Relaxed structures: P6/mmm YSi2(10-10) on Pm-3m RuAl(110)

3 cells of YSi2(10-10) on 4 of RuAl(110), with [1-213] along [001]; the film is strained by +5.0% and −1.4% in the plane and −1.3% along its normal. The learned potential PET-MAD placed the film on the substrate, for up to three pairs of terminations. DFT then relaxed up to 6 Å on each side of the interface, with the rest of the substrate held and the rest of the film rigid, and the same atoms of each slab alone.

The interface (24 Al, 24 Ru, 24 Si and 12 Y atoms), relaxed in r2SCAN+rVV10:
84
Lattice="-5.9573 0 0 -2.9786 -8.4249 0 0 0 38.4" pbc="T T F"
Ru -5.954 -6.322 6.732
Ru -2.975 -6.322 6.732
Ru -5.954 -2.109 6.732
Ru -2.975 -2.109 6.732
Al -7.444 -4.215 6.766
Al -4.465 -4.215 6.766
Al -4.465 -0.003 6.766
Al -1.486 -0.003 6.766
Al -7.445 -6.323 8.804
Al -4.466 -6.323 8.804
Ru -5.955 -4.217 8.838
Ru -2.977 -4.217 8.838
Al -4.466 -2.11 8.804
Al -1.487 -2.11 8.804
Ru -5.955 -0.004 8.838
Ru -2.977 -0.004 8.838
Ru -5.956 -6.32 10.908
Ru -2.977 -6.32 10.908
Al -7.445 -4.214 10.923
Al -4.467 -4.214 10.923
Ru -5.956 -2.108 10.908
Ru -2.977 -2.108 10.908
Al -4.467 -0.002 10.923
Al -1.488 -0.002 10.923
Al -7.445 -6.319 12.993
Al -4.467 -6.319 13.005
Ru -5.956 -4.214 13.04
Ru -2.977 -4.214 13.039
Al -4.466 -2.111 12.996
Al -1.487 -2.11 13.008
Ru -5.95 -0.003 13.01
Ru -2.983 -0.002 13.01
Ru -5.973 -6.306 15.1
Ru -2.96 -6.306 15.104
Ru -5.939 -2.123 15.105
Ru -2.993 -2.123 15.11
Al -4.466 -0.003 15.135
Al -1.487 -0.003 15.074
Al -4.468 -4.229 15.184
Al -1.486 -4.199 15.185
Al -4.471 -6.443 17.005
Al -1.483 -1.986 17.015
Al -7.445 -6.301 17.111
Al -4.466 -2.13 17.118
Ru -5.967 -8.422 17.306
Ru -5.943 -0.004 17.307
Ru -5.955 -4.218 17.535
Ru -2.978 -4.218 17.534
Si -4.448 -5.262 19.075
Si -1.504 -3.185 19.078
Si -4.465 -0.017 19.062
Y -1.488 -0.018 20.044
Y -7.417 -5.702 20.297
Y -4.496 -2.755 20.305
Si -4.478 -5.644 21.305
Si -1.476 -2.815 21.31
Si -4.467 -0.016 21.368
Si -3.035 -7.058 22.475
Si -5.956 -4.231 22.492
Si -2.921 -1.401 22.476
Y -5.957 -7.026 23.657
Y -2.98 -4.229 23.657
Y -5.961 -1.43 23.656
Si -2.98 -7.036 24.791
Si -5.959 -4.228 24.791
Si -2.98 -1.419 24.791
Si -4.471 -5.632 25.929
Si -1.492 -2.824 25.929
Si -4.471 -0.016 25.929
Y -7.453 -5.632 27.039
Y -4.474 -2.824 27.039
Y -1.495 -0.015 27.039
Si -4.471 -5.633 28.238
Si -1.492 -2.825 28.238
Si -4.471 -0.017 28.238
Si -2.97 -7.027 29.409
Si -5.949 -4.219 29.409
Si -2.97 -1.411 29.409
Y -5.965 -7.026 30.602
Y -2.986 -4.218 30.602
Y -5.965 -1.409 30.602
Si -2.997 -7.025 31.682
Si -5.976 -4.217 31.682
Si -2.997 -1.409 31.682

The strained slab of P6/mmm YSi2(10-10) alone (24 Si and 12 Y atoms), relaxed in r2SCAN+rVV10:
36
Lattice="-5.9573 0 0 -2.9786 -8.4249 0 0 0 25.92" pbc="T T F"
Si -4.473 -5.632 6.665
Si -1.493 -2.823 6.665
Si -4.472 -0.015 6.665
Y -7.449 -5.632 7.774
Y -4.47 -2.825 7.774
Y -1.491 -0.016 7.774
Si -4.467 -5.631 8.922
Si -1.488 -2.823 8.922
Si -4.467 -0.015 8.922
Si -2.983 -7.04 10.098
Si -5.962 -4.232 10.098
Si -2.983 -1.424 10.098
Y -5.961 -7.039 11.292
Y -2.982 -4.231 11.292
Y -5.96 -1.422 11.292
Si -2.979 -7.039 12.395
Si -5.958 -4.231 12.395
Si -2.979 -1.422 12.395
Si -4.47 -5.635 13.532
Si -1.491 -2.827 13.532
Si -4.47 -0.019 13.532
Y -7.452 -5.635 14.642
Y -4.473 -2.827 14.642
Y -1.494 -0.018 14.642
Si -4.47 -5.637 15.841
Si -1.491 -2.828 15.841
Si -4.47 -0.02 15.841
Si -2.969 -7.03 17.012
Si -5.948 -4.222 17.012
Si -2.969 -1.414 17.012
Y -5.964 -7.029 18.205
Y -2.985 -4.221 18.205
Y -5.964 -1.412 18.205
Si -2.996 -7.028 19.286
Si -5.975 -4.22 19.286
Si -2.996 -1.412 19.286
